Relaxed structures: R-3m KTbS2(0001) on P63/mmc WS2(0001)

4 cells of KTbS2(0001) on 7 of WS2(0001), with [2-1-10] along [5-4-10]; the film is strained by +3.8% and +3.8% in the plane and −2.5% along its normal. The learned potential PET-MAD placed the film on the substrate, for up to three pairs of terminations. DFT then relaxed up to 6 Å on each side of the interface, with the rest of the substrate held and the rest of the film rigid, and the same atoms of each slab alone.

The interface (12 K, 80 S, 12 Tb and 28 W atoms), relaxed in r2SCAN+rVV10:
132
Lattice="-1.5837 8.2292 0 -6.3348 -5.4861 0 0 0 60.48" pbc="T T F"
S -6.334 -1.83 7.718
S -3.166 -1.83 7.718
S -4.75 0.913 7.718
S -1.583 0.913 7.718
S -6.334 3.656 7.718
S -3.166 3.656 7.718
S -1.583 6.4 7.718
W -6.335 -3.659 9.279
W -4.752 -0.916 9.279
W -1.584 -0.916 9.279
W -6.335 1.827 9.279
W -3.168 1.827 9.279
W -4.752 4.57 9.279
W -1.584 4.57 9.279
S -6.335 -1.829 10.842
S -3.167 -1.829 10.842
S -4.751 0.914 10.842
S -1.584 0.914 10.842
S -6.335 3.657 10.842
S -3.167 3.657 10.842
S -1.584 6.4 10.842
S -6.335 -3.657 13.894
S -4.751 -0.914 13.894
S -1.584 -0.914 13.894
S -6.335 1.829 13.894
S -3.167 1.829 13.894
S -4.751 4.572 13.894
S -1.584 4.572 13.894
W -6.335 -1.829 15.456
W -3.167 -1.829 15.456
W -4.751 0.914 15.456
W -1.584 0.914 15.456
W -6.335 3.657 15.456
W -3.167 3.657 15.456
W -1.584 6.401 15.456
S -6.335 -3.657 17.018
S -4.751 -0.914 17.018
S -1.584 -0.914 17.018
S -6.335 1.829 17.018
S -3.167 1.829 17.018
S -4.751 4.572 17.018
S -1.584 4.572 17.018
S -6.335 -1.829 20.104
S -3.167 -1.829 20.104
S -4.751 0.914 20.104
S -1.584 0.914 20.104
S -6.335 3.657 20.104
S -3.167 3.657 20.104
S -1.584 6.401 20.104
W -6.335 -3.657 21.666
W -4.751 -0.914 21.666
W -1.584 -0.914 21.666
W -6.335 1.829 21.666
W -3.167 1.829 21.666
W -4.751 4.572 21.666
W -1.584 4.572 21.666
S -6.335 -1.829 23.228
S -3.167 -1.829 23.228
S -4.751 0.914 23.228
S -1.584 0.914 23.228
S -6.335 3.657 23.228
S -3.167 3.657 23.228
S -1.584 6.401 23.228
S -6.32 -3.644 26.301
S -4.744 -0.904 26.302
S -1.575 -0.911 26.299
S -6.324 1.838 26.305
S -3.156 1.84 26.3
S -4.742 4.58 26.298
S -1.571 4.582 26.299
W -6.327 -1.816 27.87
W -3.163 -1.825 27.865
W -4.739 0.921 27.865
W -1.567 0.922 27.858
W -6.32 3.669 27.867
W -3.156 3.675 27.865
W -1.574 6.403 27.866
S -6.323 -3.645 29.429
S -4.741 -0.907 29.434
S -1.583 -0.911 29.416
S -6.325 1.839 29.429
S -3.142 1.844 29.413
S -4.74 4.581 29.437
S -1.575 4.582 29.439
K -0.354 -0.059 32.249
K -4.404 1.223 32.255
S -1.982 1.729 34.042
S -5.136 -0.988 34.103
S -5.927 3.103 34.059
S -2.745 5.891 34.079
Tb -5.919 -3.254 35.448
Tb -3.536 3.611 35.431
Tb -2.765 -0.56 35.5
Tb -6.728 0.812 35.511
S -3.554 -2.84 36.907
S -0.379 -0.061 36.919
S -4.332 1.314 36.913
S -1.183 4.018 36.911
K -5.134 -0.992 39.008
K -1.966 1.751 39.008
K -5.925 3.122 39.008
K -2.758 5.865 39.008
S -5.925 -3.279 41.122
S -2.758 -0.536 41.122
S -6.717 0.836 41.122
S -3.55 3.579 41.122
Tb -3.549 -2.82 42.555
Tb -0.382 -0.077 42.555
Tb -4.341 1.295 42.555
Tb -1.174 4.038 42.555
S -5.132 -0.992 43.988
S -1.965 1.751 43.988
S -5.924 3.122 43.988
S -2.757 5.865 43.988
K -5.925 -3.278 46.103
K -2.758 -0.535 46.103
K -6.717 0.836 46.103
K -3.55 3.579 46.103
S -3.542 -2.799 48.2
S -0.391 -0.101 48.2
S -4.35 1.27 48.2
S -1.167 4.059 48.2
Tb -1.955 1.776 49.585
Tb -5.914 3.147 49.585
Tb -5.138 -1.021 49.659
Tb -2.763 5.836 49.659
S -5.931 -3.296 51.011
S -3.555 3.562 51.011
S -2.748 -0.51 51.068
S -6.707 0.861 51.068
K -0.368 -0.046 52.845
K -4.328 1.325 52.845

The strained slab of R-3m KTbS2(0001) alone (12 K, 24 S and 12 Tb atoms), relaxed in r2SCAN+rVV10:
48
Lattice="-1.5837 8.2292 0 -6.3348 -5.4861 0 0 0 33.6" pbc="T T F"
K -0.385 -0.102 6.512
K -4.344 1.269 6.512
S -5.119 -0.964 8.321
S -1.966 1.737 8.264
S -5.925 3.109 8.264
S -2.743 5.894 8.321
Tb -5.905 -3.238 9.685
Tb -3.53 3.619 9.685
Tb -2.758 -0.553 9.755
Tb -6.717 0.819 9.755
S -3.549 -2.834 11.143
S -1.173 4.024 11.143
S -0.365 -0.043 11.151
S -4.324 1.329 11.151
K -5.126 -0.982 13.252
K -1.958 1.762 13.252
K -5.918 3.133 13.252
K -2.75 5.876 13.252
S -5.918 -3.268 15.367
S -2.75 -0.525 15.367
S -6.71 0.847 15.367
S -3.542 3.59 15.367
Tb -3.542 -2.809 16.8
Tb -0.374 -0.066 16.8
Tb -4.333 1.306 16.8
Tb -1.166 4.049 16.8
S -5.125 -0.981 18.233
S -1.957 1.762 18.233
S -5.916 3.133 18.233
S -2.749 5.876 18.233
K -5.918 -3.267 20.347
K -2.75 -0.524 20.347
K -6.709 0.847 20.347
K -3.542 3.59 20.347
S -3.534 -2.788 22.444
S -0.383 -0.09 22.444
S -4.342 1.281 22.444
S -1.159 4.07 22.444
Tb -1.947 1.786 23.829
Tb -5.906 3.158 23.829
Tb -5.13 -1.01 23.904
Tb -2.755 5.847 23.904
S -5.923 -3.285 25.255
S -2.74 -0.499 25.313
S -6.699 0.872 25.313
S -3.547 3.573 25.255
K -0.361 -0.035 27.089
K -4.32 1.336 27.089
